Relaxed structures from a DFT study of interstitial H near the interface of SiO2 on Si0.75Ge0.25(001) strained to Si

They can include metastable forms and reference structures, such as a clean host or a free molecule. Learned potentials proposed many of the starting structures, and made any amorphous part.

A periodic cell (Ge20H7O69Si113, charge +1), relaxed in r2SCAN:
209
Lattice="10.8886 0 0 0 10.8886 0 0.5327 0.1803 30.2467" pbc="T T T"
O 2.83 8.192 0.146
O 8.343 2.706 0.239
Si 4.414 4.112 0.617
Si 1.67 7.097 0.576
Si 3.952 9.315 0.609
Si 1.292 1.276 0.691
Si 7.264 1.562 0.741
Si 7.466 7.371 0.737
Si 9.155 9.098 0.724
Si 9.46 3.776 0.818
Si 2.824 5.41 1.829
Si 2.844 0.039 1.947
Si 8.336 5.521 1.946
Si 0.108 8.199 1.945
Si 5.596 8.197 1.921
Si 5.696 2.766 2.032
Si 8.306 10.844 2.073
Si 0.065 2.607 2.162
Si 4.219 6.769 3.235
Si 4.227 1.403 3.303
Si 1.515 4.07 3.304
Si 1.491 9.548 3.313
Si 7.018 4.143 3.373
Si 9.716 6.8 3.355
Si 6.866 9.546 3.384
Si 9.629 1.27 3.495
Si 2.884 8.163 4.627
Si 2.891 2.758 4.694
Ge 0.152 5.407 4.744
Ge 5.545 5.432 4.715
Si 8.311 8.184 4.684
Si 8.33 2.751 4.755
Ge 0.153 10.819 4.808
Ge 5.52 10.906 4.761
Ge 1.532 1.393 6.134
Ge 6.937 1.409 6.144
Si 4.205 4.075 6.141
Ge 1.555 6.828 6.11
Ge 6.968 6.817 6.111
Si 4.161 9.502 6.108
Si 9.677 4.05 6.161
Si 9.648 9.464 6.151
Si 0.139 2.721 7.547
Si 5.577 2.765 7.533
Si 2.88 5.441 7.529
Si 8.32 5.418 7.507
Si 0.136 8.143 7.515
Si 5.518 8.147 7.477
Si 2.842 10.852 7.513
Si 8.354 10.914 7.484
Si 7.117 9.341 8.686
Si 4.151 1.419 8.818
Si 9.655 1.372 8.921
Si 1.524 4.066 8.886
Si 6.958 4.092 8.896
Si 9.702 6.747 8.862
Si 4.206 6.818 8.916
Si 1.477 9.511 8.883
H 6.391 10.172 9.805
Si 8.365 8.094 10.223
Si 2.875 2.75 10.28
Si 8.309 2.759 10.285
Ge 5.576 5.434 10.295
Ge 11.027 5.383 10.28
Si 2.839 8.194 10.268
Ge 11.005 10.86 10.298
Ge 5.272 0.28 10.537
Si 9.596 9.482 11.642
Ge 1.526 1.377 11.692
Si 4.217 4.078 11.706
Si 9.657 4.068 11.718
Ge 1.509 6.795 11.686
Ge 6.973 6.831 11.698
Ge 6.925 1.501 11.787
Si 4.092 9.53 11.76
Si 10.926 8.109 13.016
Si 5.568 8.239 13.019
Si 8.216 10.816 13
Si 11.034 2.722 13.065
Si 2.907 5.439 13.083
Si 8.331 5.439 13.111
Si 5.524 2.833 13.22
Si 2.817 10.918 13.188
Si 9.599 1.289 14.263
Si 1.392 9.426 14.35
Si 1.551 4.063 14.426
Si 4.269 6.886 14.388
Si 6.979 4.166 14.548
Si 9.643 6.808 14.514
Si 6.875 9.536 14.455
Si 4.178 1.429 14.589
Si 10.882 10.76 15.615
Si 8.372 2.656 15.719
Si 2.804 8.162 15.712
Ge 11.085 5.417 15.833
Si 8.274 8.229 15.824
Ge 5.768 5.764 15.88
Ge 5.571 10.925 15.928
Si 3.021 2.985 15.969
O 1.065 0.914 16.289
Si 10.074 3.622 17.001
Si 4.203 4.614 17.111
Si 1.808 6.585 17.139
Si 3.946 9.618 17.11
Si 9.411 9.769 17.129
Si 7.29 1.172 17.174
Si 0.807 2.009 17.46
O 2.315 2.629 17.462
Ge 6.942 7.202 17.527
O 3.017 5.614 17.667
O 8.353 10.912 17.671
H 3.007 10.547 17.797
O 5.011 3.992 18.374
H 9.633 3.993 18.356
O 1.099 7.241 18.443
O 9.98 8.977 18.443
O 6.792 2.027 18.465
Si 5.334 8.584 18.633
O 11.195 1.192 18.761
Si 6.315 3.423 19.134
O 7.544 4.491 19.152
O 9.595 6.425 19.196
Si 10.63 7.685 19.194
Si 8.015 6.038 19.4
O 5.924 9.882 19.462
O 4.758 7.544 19.768
Si 10.924 1.244 20.356
O 5.85 3.13 20.633
O 9.335 1.191 20.718
O 11.043 8.149 20.682
O 0.68 2.624 20.861
O 4.647 0.811 21.031
O 7.751 6.343 20.981
Si 5.638 10.43 20.97
O 0.709 10.79 20.98
O 3.26 2.996 21.242
Si 4.563 7.682 21.381
Si 4.712 2.365 21.487
O 1.586 4.989 21.618
Si 10.941 9.456 21.634
O 7.044 10.909 21.576
O 3.036 7.286 21.725
Si 8.598 0.274 21.849
Si 1.776 3.369 21.78
O 4.937 9.211 21.786
O 9.36 9.734 21.882
O 5.52 6.679 22.198
Si 7.017 6.121 22.419
Si 2.327 6.086 22.549
O 6.998 4.561 22.871
O 5.206 2.547 23.019
O 0.798 9.179 23.028
O 8.74 1.001 23.276
O 1.496 2.839 23.276
O 3.473 5.256 23.337
O 7.7 6.982 23.606
O 1.34 6.699 23.663
Si 6.211 3.519 23.845
H 1.955 3.233 24.025
Si 0.668 8.068 24.192
O 10.019 7.755 24.482
Si 8.09 1.221 24.731
O 7.207 2.578 24.698
O 5.35 4.397 24.899
Si 3.918 5.133 24.876
Si 8.585 7.228 24.938
O 7.19 10.806 25.13
O 2.756 4.203 25.529
O 1.359 8.607 25.531
O 4.024 6.588 25.558
O 8.728 5.819 25.744
O 9.318 1.435 25.762
O 7.962 8.373 25.91
O 5.442 8.835 25.933
Si 6.886 9.563 26.135
H 2.822 10.608 26.06
O 0.758 2.695 26.377
Si 4.542 7.676 26.643
Si 2.15 9.45 26.658
Si 2.034 3.574 26.829
Si 10.158 2.244 26.87
O 9.362 3.619 27.22
Si 8.969 5.196 27.218
O 3.261 8.428 27.293
O 3.111 2.627 27.573
O 5.282 4.166 27.647
O 6.931 10.195 27.635
O 1.629 4.798 27.794
O 5.402 6.848 27.752
O 1.107 9.98 27.782
O 10.176 6.042 27.928
O 5.373 1.459 27.96
O 10.359 1.21 28.112
O 7.602 5.367 28.057
Si 4.565 2.83 28.238
Si 6.019 5.459 28.316
Si 6.16 0.245 28.699
Si 0.585 5.544 28.768
Si 11.027 10.781 28.793
O 9.917 9.753 29.397
O 1.388 6.747 29.494
O 5.114 10.206 29.523
H 7.714 7.318 29.551
O 7.229 0.944 29.686
O 4.422 3.119 29.832
O 10.939 4.467 29.844
H 2.343 2.397 29.944
O 5.763 5.378 29.927
O 0.95 0.339 30.119

A periodic cell (Ge20H7O69Si113, net moment 1 μB), relaxed in r2SCAN:
209
Lattice="10.8886 0 0 0 10.8886 0 0.5327 0.1803 30.2467" pbc="T T T"
O 2.803 8.212 0.143
O 8.319 2.725 0.237
Si 4.388 4.126 0.623
Si 1.645 7.117 0.582
Si 3.925 9.335 0.618
Si 1.27 1.295 0.694
Si 7.239 1.582 0.748
Si 7.433 7.4 0.732
Si 9.122 9.118 0.719
Si 9.434 3.796 0.823
Si 2.799 5.427 1.832
Si 8.309 5.551 1.938
Si 0.07 8.219 1.938
Si 5.568 8.22 1.929
Si 2.815 0.059 1.954
Si 5.671 2.788 2.038
Si 8.279 10.863 2.077
Si 0.039 2.623 2.164
Si 4.188 6.79 3.24
Si 4.203 1.423 3.308
Si 1.491 4.086 3.309
Si 1.435 9.573 3.307
Si 6.987 4.188 3.364
Si 9.687 6.823 3.36
Si 6.839 9.568 3.394
Si 9.599 1.293 3.501
Si 2.827 8.187 4.603
Si 2.867 2.776 4.701
Si 8.303 2.799 4.734
Ge 0.129 5.428 4.749
Ge 5.524 5.468 4.729
Si 8.284 8.202 4.696
Ge 5.493 0.042 4.77
Ge 0.108 10.833 4.827
Ge 1.504 1.407 6.138
Ge 6.915 1.47 6.124
Si 4.184 4.099 6.144
Ge 1.528 6.852 6.12
Ge 6.937 6.859 6.138
Si 4.097 9.516 6.078
Si 9.651 4.072 6.165
Si 9.595 9.486 6.182
Si 5.459 8.207 7.446
Si 8.288 0.076 7.473
Si 11.007 2.739 7.549
Si 5.538 2.779 7.543
Si 8.291 5.435 7.514
Si 2.869 5.462 7.536
Si 10.998 8.17 7.53
Si 2.832 10.885 7.517
Si 6.663 9.789 8.635
Si 4.159 1.409 8.859
Si 9.634 1.378 8.911
Si 1.536 4.056 8.889
Si 6.949 4.091 8.904
Si 9.731 6.706 8.859
Si 4.21 6.843 8.912
Si 1.481 9.518 8.886
H 7.544 8.801 9.518
Ge 5.47 0.078 10.279
Si 2.886 2.749 10.273
Si 8.304 2.749 10.293
Ge 11.047 5.358 10.282
Ge 5.595 5.46 10.305
Si 2.851 8.199 10.276
Ge 11.002 10.866 10.288
Ge 8.554 7.864 10.518
Ge 1.548 1.364 11.685
Ge 6.905 1.41 11.704
Si 4.236 4.068 11.697
Si 9.66 4.054 11.715
Ge 1.528 6.783 11.683
Si 4.182 9.546 11.682
Si 9.689 9.503 11.738
Si 6.95 6.726 11.798
Si 5.586 8.212 12.994
Si 8.229 10.819 13.002
Si 11.047 2.706 13.057
Si 2.929 5.424 13.078
Si 8.328 5.391 13.138
Si 10.989 8.094 13.06
Si 2.878 10.885 13.14
Si 5.552 2.775 13.17
Si 9.62 1.275 14.268
Si 1.568 4.046 14.416
Si 4.29 6.873 14.384
Si 1.468 9.412 14.36
Si 6.897 9.508 14.439
Si 9.657 6.784 14.511
Si 4.2 1.406 14.562
Si 6.991 4.093 14.551
Si 10.916 10.735 15.599
Si 8.398 2.624 15.739
Si 2.849 8.144 15.737
Ge 11.107 5.402 15.829
Si 8.29 8.203 15.818
Si 3.04 2.957 15.95
Ge 5.785 5.724 15.86
Ge 5.6 10.908 15.91
O 1.081 0.889 16.301
Si 10.098 3.612 17.004
Si 4.221 4.583 17.094
Si 1.835 6.559 17.142
Si 3.988 9.611 17.117
Si 9.438 9.738 17.112
Si 7.321 1.137 17.177
Si 0.828 1.998 17.455
O 2.339 2.607 17.454
Ge 6.952 7.169 17.513
O 3.038 5.578 17.67
O 8.382 10.873 17.679
H 3.048 10.536 17.811
O 5.034 3.953 18.356
H 9.674 3.979 18.367
O 10.018 8.949 18.43
O 6.819 1.987 18.478
O 1.124 7.195 18.462
Si 5.366 8.566 18.631
O 11.217 1.191 18.768
Si 6.336 3.392 19.122
O 7.562 4.463 19.156
O 9.605 6.404 19.206
Si 10.649 7.657 19.188
Si 8.022 6.017 19.388
O 5.968 9.852 19.48
O 4.768 7.536 19.77
Si 10.93 1.234 20.355
O 5.86 3.115 20.625
O 9.339 1.18 20.718
O 11.05 8.13 20.682
O 0.679 2.608 20.884
O 4.654 0.797 21.02
O 7.747 6.329 20.972
Si 5.65 10.417 20.971
O 0.708 10.777 20.981
O 3.265 2.983 21.232
Si 4.566 7.678 21.377
Si 4.719 2.353 21.472
O 1.591 4.977 21.622
Si 10.938 9.44 21.625
O 7.043 10.91 21.601
O 3.038 7.281 21.724
Si 8.603 0.263 21.849
Si 1.786 3.357 21.783
O 4.936 9.206 21.791
O 9.357 9.719 21.872
O 5.52 6.676 22.202
Si 7.018 6.117 22.409
Si 2.329 6.082 22.547
O 6.995 4.559 22.87
O 5.204 2.539 23.009
O 0.788 9.17 23.028
O 8.758 0.985 23.279
O 1.524 2.832 23.285
O 3.475 5.254 23.337
O 7.703 6.98 23.597
O 1.337 6.693 23.66
Si 6.206 3.512 23.836
H 1.972 3.244 24.032
Si 0.662 8.06 24.192
O 10.016 7.744 24.491
Si 8.094 1.218 24.726
O 7.209 2.572 24.682
O 5.343 4.383 24.896
Si 3.92 5.134 24.876
Si 8.575 7.228 24.937
O 7.189 10.809 25.13
O 2.746 4.22 25.533
O 1.355 8.604 25.528
O 4.034 6.592 25.55
O 8.704 5.82 25.745
O 9.316 1.44 25.76
O 7.952 8.377 25.904
O 5.434 8.844 25.931
Si 6.879 9.57 26.14
H 2.811 10.607 26.059
O 0.748 2.713 26.371
Si 4.539 7.681 26.641
Si 2.139 9.45 26.659
Si 2.025 3.587 26.833
Si 10.152 2.254 26.869
O 9.348 3.624 27.215
Si 8.956 5.202 27.22
O 3.253 8.427 27.287
O 3.102 2.635 27.565
O 5.272 4.175 27.644
O 6.915 10.205 27.637
O 5.401 6.855 27.747
O 1.619 4.808 27.8
O 1.091 9.981 27.776
O 10.169 6.05 27.914
O 5.358 1.468 27.956
O 10.358 1.22 28.106
O 7.593 5.37 28.063
Si 4.554 2.84 28.24
Si 6.008 5.465 28.323
Si 6.143 0.256 28.706
Si 0.57 5.556 28.772
Si 11.017 10.788 28.794
O 9.896 9.771 29.388
O 1.371 6.763 29.49
H 7.673 7.351 29.545
O 5.093 10.219 29.524
O 7.211 0.963 29.685
O 4.402 3.134 29.828
O 10.912 4.48 29.838
H 2.314 2.416 29.94
O 5.743 5.388 29.927
O 0.946 0.347 30.11

A periodic cell (Ge20H7O69Si113, net moment 1 μB), relaxed in r2SCAN:
209
Lattice="10.8886 0 0 0 10.8886 0 0.5327 0.1803 30.2467" pbc="T T T"
O 2.82 8.19 0.138
O 8.337 2.696 0.234
Si 4.416 4.111 0.63
Si 1.664 7.095 0.584
Si 3.945 9.309 0.61
Si 1.298 1.269 0.705
Si 7.465 7.366 0.749
Si 9.15 9.098 0.736
Si 7.257 1.558 0.752
Si 9.453 3.767 0.817
Si 2.823 5.409 1.84
Si 5.587 8.192 1.92
Si 2.85 0.03 1.962
Si 8.331 5.505 1.955
Si 0.105 8.198 1.954
Si 5.694 2.764 2.051
Si 8.297 10.844 2.086
Si 0.06 2.605 2.161
Si 4.215 6.772 3.248
Si 4.234 1.397 3.325
Si 1.511 4.063 3.309
Si 1.487 9.544 3.323
Si 7.008 4.139 3.398
Si 9.715 6.789 3.351
Si 6.845 9.546 3.384
Si 9.618 1.284 3.5
Si 2.879 8.164 4.644
Si 2.886 2.749 4.709
Ge 5.545 5.444 4.74
Si 8.289 8.167 4.662
Si 8.318 2.738 4.792
Ge 0.153 5.407 4.751
Ge 0.14 10.829 4.803
Ge 5.536 10.905 4.804
Ge 1.518 1.393 6.148
Si 4.223 4.052 6.147
Ge 1.566 6.809 6.125
Ge 6.948 6.847 6.139
Si 9.646 9.432 6.093
Si 4.149 9.501 6.129
Ge 6.981 1.365 6.213
Si 9.666 4.068 6.169
Si 0.133 2.748 7.547
Si 2.896 5.422 7.541
Si 8.305 5.436 7.518
Si 11.014 8.145 7.496
Si 5.521 8.189 7.515
Si 2.843 10.874 7.53
Si 5.578 2.732 7.565
Si 8.472 10.699 7.734
H 9.425 9.744 8.572
Si 4.165 1.397 8.874
Si 1.509 4.085 8.897
Si 6.939 4.108 8.905
Si 4.191 6.837 8.912
Si 9.636 6.822 8.868
Si 1.45 9.532 8.875
Si 6.832 9.516 8.932
Si 9.657 1.451 8.954
Si 8.263 8.173 10.23
Si 2.869 2.755 10.281
Si 8.286 2.79 10.31
Ge 10.988 5.429 10.264
Ge 5.564 5.46 10.302
Si 2.829 8.218 10.268
Ge 5.482 10.93 10.287
Ge 10.999 10.903 10.313
Si 9.582 9.495 11.637
Ge 1.545 1.378 11.707
Ge 6.884 1.425 11.703
Si 4.214 4.08 11.698
Si 9.657 4.088 11.718
Ge 1.504 6.805 11.673
Ge 6.981 6.831 11.719
Si 4.144 9.57 11.697
Si 10.924 8.12 13.003
Si 5.55 8.241 13.004
Si 8.216 10.834 12.992
Si 11.037 2.73 13.057
Si 2.903 5.444 13.072
Si 8.332 5.436 13.121
Si 5.531 2.791 13.167
Si 2.858 10.91 13.161
Si 9.596 1.302 14.256
Si 1.405 9.439 14.324
Si 1.548 4.071 14.417
Si 4.258 6.897 14.379
Si 6.87 9.54 14.434
Si 6.97 4.139 14.518
Si 9.643 6.818 14.507
Si 4.184 1.43 14.575
Si 10.886 10.764 15.592
Si 8.367 2.658 15.716
Si 2.794 8.169 15.708
Ge 11.085 5.426 15.827
Ge 5.76 5.75 15.848
Si 8.265 8.235 15.811
Ge 5.575 10.927 15.919
Si 3.02 2.985 15.953
O 1.066 0.904 16.296
Si 10.071 3.63 16.991
Si 4.201 4.613 17.092
Si 1.81 6.585 17.132
Si 3.948 9.621 17.102
Si 9.412 9.769 17.107
Si 7.294 1.169 17.167
Si 0.805 2.016 17.447
O 2.313 2.633 17.453
Ge 6.933 7.19 17.502
O 3.022 5.616 17.662
O 8.364 10.914 17.67
H 3.019 10.546 17.811
O 5.01 3.989 18.36
H 9.646 3.994 18.354
O 1.103 7.229 18.45
O 9.991 8.979 18.427
O 6.794 2.019 18.468
Si 5.335 8.574 18.616
O 11.197 1.212 18.762
Si 6.314 3.42 19.119
O 7.542 4.487 19.151
O 9.587 6.429 19.191
Si 10.628 7.685 19.177
Si 8.006 6.04 19.38
O 5.932 9.868 19.459
O 4.759 7.542 19.766
Si 10.918 1.249 20.35
O 5.841 3.135 20.622
O 9.328 1.193 20.717
O 11.035 8.148 20.672
O 0.668 2.622 20.882
O 4.646 0.809 21.018
O 7.743 6.343 20.969
Si 5.637 10.426 20.957
O 0.699 10.792 20.974
O 3.254 2.987 21.247
Si 4.564 7.684 21.373
Si 4.712 2.362 21.474
O 1.586 4.986 21.621
Si 10.931 9.454 21.619
O 7.037 10.912 21.576
O 3.037 7.286 21.725
Si 8.592 0.273 21.843
Si 1.773 3.366 21.786
O 4.933 9.214 21.783
O 9.351 9.732 21.875
O 5.519 6.685 22.202
Si 7.017 6.123 22.407
Si 2.327 6.088 22.547
O 6.996 4.564 22.867
O 5.21 2.542 23.007
O 0.788 9.179 23.017
O 8.738 0.993 23.274
O 1.499 2.846 23.288
O 3.47 5.258 23.34
O 7.708 6.981 23.595
O 1.337 6.701 23.659
Si 6.21 3.517 23.835
H 1.961 3.246 24.033
Si 0.666 8.072 24.184
O 10.02 7.76 24.49
Si 8.089 1.22 24.728
O 7.208 2.577 24.69
O 5.347 4.388 24.893
Si 3.919 5.131 24.877
Si 8.583 7.228 24.933
O 7.187 10.807 25.133
O 2.754 4.203 25.532
O 1.368 8.62 25.514
O 4.03 6.585 25.56
O 8.724 5.819 25.738
O 9.319 1.436 25.756
O 7.954 8.371 25.903
O 5.436 8.837 25.94
Si 6.882 9.564 26.139
H 2.828 10.61 26.078
O 0.758 2.695 26.38
Si 4.54 7.673 26.648
Si 2.147 9.45 26.66
Si 2.034 3.575 26.835
Si 10.157 2.243 26.87
O 9.359 3.619 27.211
Si 8.968 5.197 27.213
O 3.252 8.419 27.29
O 3.111 2.629 27.576
O 5.282 4.165 27.646
O 6.929 10.197 27.637
O 1.627 4.802 27.794
O 5.4 6.846 27.756
O 1.091 9.971 27.772
O 10.178 6.043 27.915
O 5.369 1.457 27.958
O 7.6 5.368 28.049
O 10.355 1.205 28.108
Si 4.567 2.83 28.244
Si 6.019 5.457 28.323
Si 6.152 0.243 28.706
Si 0.578 5.543 28.77
Si 11.025 10.779 28.797
O 9.915 9.758 29.405
O 1.38 6.742 29.498
O 5.101 10.199 29.515
H 7.721 7.315 29.559
O 7.215 0.943 29.693
O 4.428 3.122 29.834
O 10.918 4.459 29.827
O 5.768 5.373 29.93
H 2.359 2.395 29.966
O 0.97 0.34 30.104

A periodic cell (Ge20H7O69Si113, charge -1), relaxed in r2SCAN:
209
Lattice="10.8886 0 0 0 10.8886 0 0.5327 0.1803 30.2467" pbc="T T T"
O 2.809 8.2 0.134
O 8.33 2.704 0.235
Si 4.408 4.118 0.646
Si 1.658 7.103 0.598
Si 3.933 9.318 0.621
Si 1.288 1.291 0.724
Si 9.15 9.103 0.748
Si 7.251 1.566 0.764
Si 9.441 3.779 0.827
Si 7.458 7.382 0.76
Si 2.816 5.418 1.851
Si 5.574 8.204 1.931
Si 2.834 0.039 1.97
Si 8.325 5.521 1.962
Si 0.1 8.202 1.968
Si 5.687 2.771 2.058
Si 8.294 10.851 2.091
Si 0.05 2.629 2.177
Si 4.22 1.404 3.331
Si 1.498 4.09 3.334
Si 4.202 6.786 3.264
Si 1.49 9.543 3.34
Si 7.005 4.153 3.401
Si 9.713 6.79 3.371
Si 6.838 9.556 3.39
Si 9.614 1.292 3.507
Si 2.875 2.763 4.711
Ge 5.534 5.451 4.743
Si 2.85 8.143 4.675
Si 8.286 8.178 4.662
Ge 5.522 0.032 4.797
Si 8.31 2.754 4.784
Ge 0.178 5.455 4.797
Ge 0.134 10.827 4.805
Ge 1.519 1.388 6.148
Ge 6.955 6.844 6.14
Si 4.159 9.493 6.121
Si 9.578 9.496 6.102
Ge 6.942 1.413 6.205
Si 4.18 4.093 6.158
Si 9.678 4.062 6.161
Ge 1.455 6.949 6.241
Si 5.539 2.77 7.54
Si 8.306 5.407 7.509
Si 2.852 5.474 7.517
Si 5.544 8.196 7.523
Si 2.865 10.87 7.522
Si 11.019 2.728 7.555
Si 8.324 10.857 7.552
Si 10.789 8.36 7.722
H 9.754 9.333 8.63
Si 4.193 1.383 8.867
Si 9.657 1.36 8.915
Si 1.538 4.064 8.881
Si 6.949 4.079 8.897
Si 9.63 6.728 8.908
Si 4.216 6.816 8.901
Si 1.528 9.54 8.919
Si 6.926 9.524 8.888
Si 8.316 8.161 10.208
Si 2.894 2.739 10.27
Si 8.312 2.742 10.28
Ge 5.593 5.448 10.295
Ge 11.018 5.37 10.268
Si 2.881 8.193 10.273
Ge 5.53 10.901 10.257
Ge 11.028 10.877 10.311
Si 9.614 9.473 11.636
Ge 1.544 1.389 11.7
Ge 6.902 1.408 11.692
Si 4.233 4.072 11.687
Si 9.66 4.055 11.711
Ge 1.518 6.789 11.66
Ge 6.991 6.854 11.704
Si 4.177 9.567 11.688
Si 10.944 8.103 13.003
Si 5.56 8.236 13.008
Si 8.238 10.817 12.981
Si 11.046 2.726 13.066
Si 2.917 5.433 13.064
Si 8.338 5.433 13.094
Si 2.869 10.908 13.138
Si 5.547 2.779 13.154
Si 9.613 1.284 14.254
Si 1.427 9.429 14.313
Si 1.562 4.067 14.417
Si 4.268 6.889 14.376
Si 6.889 9.53 14.43
Si 6.986 4.13 14.5
Si 9.656 6.798 14.496
Si 4.196 1.421 14.562
Si 10.904 10.747 15.587
Si 8.381 2.648 15.705
Si 2.807 8.16 15.708
Ge 11.098 5.419 15.828
Ge 5.774 5.737 15.839
Si 8.281 8.219 15.803
Si 3.033 2.975 15.945
Ge 5.591 10.921 15.91
O 1.081 0.878 16.31
Si 10.085 3.617 16.982
Si 4.215 4.603 17.083
Si 1.822 6.577 17.132
Si 3.963 9.616 17.095
Si 9.426 9.754 17.097
Si 7.31 1.16 17.158
Si 0.818 2.006 17.441
O 2.326 2.622 17.45
Ge 6.942 7.182 17.496
O 3.037 5.606 17.662
O 8.381 10.903 17.664
H 3.04 10.537 17.816
H 9.661 3.974 18.349
O 5.023 3.977 18.356
O 10.006 8.97 18.425
O 6.816 2.009 18.467
O 1.12 7.214 18.461
Si 5.347 8.569 18.607
O 11.213 1.217 18.77
Si 6.328 3.41 19.11
O 7.555 4.48 19.157
O 9.598 6.421 19.198
Si 10.641 7.675 19.174
Si 8.013 6.037 19.374
O 5.944 9.859 19.461
O 4.761 7.542 19.763
Si 10.924 1.248 20.352
O 5.853 3.125 20.616
O 9.333 1.191 20.717
O 11.042 8.142 20.674
O 0.67 2.616 20.902
O 4.648 0.804 21.015
O 7.749 6.342 20.967
Si 5.641 10.422 20.953
O 0.7 10.788 20.978
O 3.26 2.988 21.237
Si 4.567 7.683 21.367
Si 4.718 2.36 21.464
O 1.591 4.983 21.63
Si 10.931 9.449 21.617
O 7.037 10.912 21.579
O 3.041 7.285 21.725
Si 8.595 0.269 21.84
Si 1.784 3.363 21.791
O 4.934 9.213 21.782
O 9.35 9.726 21.868
O 5.521 6.684 22.197
Si 7.02 6.125 22.402
Si 2.331 6.089 22.551
O 6.996 4.566 22.865
O 5.208 2.545 23.001
O 0.782 9.179 23.02
O 8.743 0.986 23.273
O 1.528 2.842 23.297
O 3.474 5.262 23.345
O 7.707 6.983 23.594
O 1.339 6.705 23.66
Si 6.209 3.517 23.831
H 1.981 3.252 24.041
Si 0.663 8.073 24.189
O 10.018 7.754 24.491
Si 8.093 1.219 24.727
O 7.209 2.575 24.678
O 5.347 4.385 24.892
Si 3.921 5.133 24.884
Si 8.578 7.229 24.936
O 7.188 10.81 25.134
O 2.752 4.21 25.537
O 1.362 8.621 25.519
O 4.037 6.589 25.56
O 9.323 1.445 25.748
O 8.713 5.822 25.74
O 7.953 8.379 25.901
O 5.436 8.841 25.943
Si 6.88 9.571 26.147
H 2.828 10.606 26.076
O 0.757 2.703 26.383
Si 4.541 7.676 26.654
Si 2.143 9.452 26.667
Si 2.033 3.582 26.844
Si 10.155 2.247 26.873
O 9.352 3.622 27.204
Si 8.966 5.201 27.219
O 3.249 8.418 27.289
O 3.112 2.634 27.576
O 5.28 4.172 27.647
O 6.925 10.205 27.64
O 1.625 4.809 27.799
O 5.404 6.849 27.757
O 1.09 9.983 27.774
O 10.181 6.048 27.906
O 5.367 1.463 27.959
O 10.347 1.205 28.101
O 7.598 5.371 28.053
Si 4.566 2.836 28.253
Si 6.017 5.459 28.335
Si 6.147 0.249 28.718
Si 0.574 5.549 28.78
Si 11.023 10.787 28.807
O 9.919 9.762 29.41
O 1.375 6.749 29.503
O 5.094 10.204 29.516
H 7.712 7.333 29.568
O 7.214 0.953 29.695
O 4.427 3.13 29.837
O 10.901 4.462 29.822
O 5.761 5.377 29.935
H 2.349 2.419 29.985
O 0.968 0.367 30.099
